Relaxed point defects in AlFeIr2 (Fm-3m)

Each is one defect in a periodic cell, named by the atoms that it adds and removes. Nearby atoms may have rearranged, and its site needn't be the most stable one. Unless it was free, the lattice is the bulk crystal's, which may come from another functional.

One Fe vacancy (Al16Fe15Ir32, net moment 69.9 μB), relaxed in r2SCAN:
63
Lattice="-6.004 6.004 -6.004 6.004 6.004 -6.004 6.004 -6.004 -6.004" pbc="T T T"
Ir 4.5 4.5 -13.511
Fe 3.002 0.012 -11.996
Fe 0.012 3.002 -11.996
Al 3.002 3.002 -11.952
Fe 5.992 3.002 -11.996
Fe 3.002 5.992 -11.996
Ir 1.495 1.495 -10.513
Ir 4.509 1.495 -10.513
Ir 7.507 1.504 -10.504
Ir 1.495 4.509 -10.513
Ir 4.509 4.509 -10.513
Ir 1.504 7.507 -10.504
Fe 0.012 0.012 -9.006
Fe 5.992 0.012 -9.006
Al 9.006 0 -9.006
Al 3.002 0.056 -9.006
Al 0.056 3.002 -9.006
Al 5.948 3.002 -9.006
Al 3.002 5.948 -9.006
Fe 0.012 5.992 -9.006
Fe 5.992 5.992 -9.006
Al 0 9.006 -9.006
Ir 1.504 -1.503 -7.507
Ir 4.5 -1.503 -7.507
Ir 7.507 -1.504 -7.507
Ir -1.503 1.504 -7.507
Ir 1.495 1.495 -7.498
Ir 4.509 1.495 -7.498
Ir 7.507 1.504 -7.507
Ir -1.503 4.5 -7.507
Ir 1.495 4.509 -7.498
Ir 4.509 4.509 -7.498
Ir -1.504 7.507 -7.507
Ir 1.504 7.507 -7.507
Al 3.002 3.002 -6.06
Al 3.002 -3.002 -6.004
Al 0 0 -6.004
Fe 3.002 0.012 -6.016
Al 6.004 0 -6.004
Al -3.002 3.002 -6.004
Fe 0.012 3.002 -6.016
Fe 5.992 3.002 -6.016
Al 0 6.004 -6.004
Fe 3.002 5.992 -6.016
Ir 4.501 -4.5 -4.5
Ir 1.503 -1.504 -4.5
Ir 4.501 -1.504 -4.5
Ir -1.504 1.503 -4.5
Ir 1.504 1.504 -4.501
Ir 4.5 1.504 -4.501
Ir -4.5 4.501 -4.5
Ir -1.504 4.501 -4.5
Ir 1.504 4.5 -4.501
Ir 4.5 4.5 -4.501
Fe 3.002 -3.002 -3.002
Al 3.002 0 -3.002
Fe -3.002 3.002 -3.002
Al 0 3.002 -3.002
Fe 3.002 3.002 -3.002
Ir 1.503 -1.504 -1.504
Ir -1.504 1.503 -1.504
Ir 1.504 1.504 -1.503
Al 0 0 0
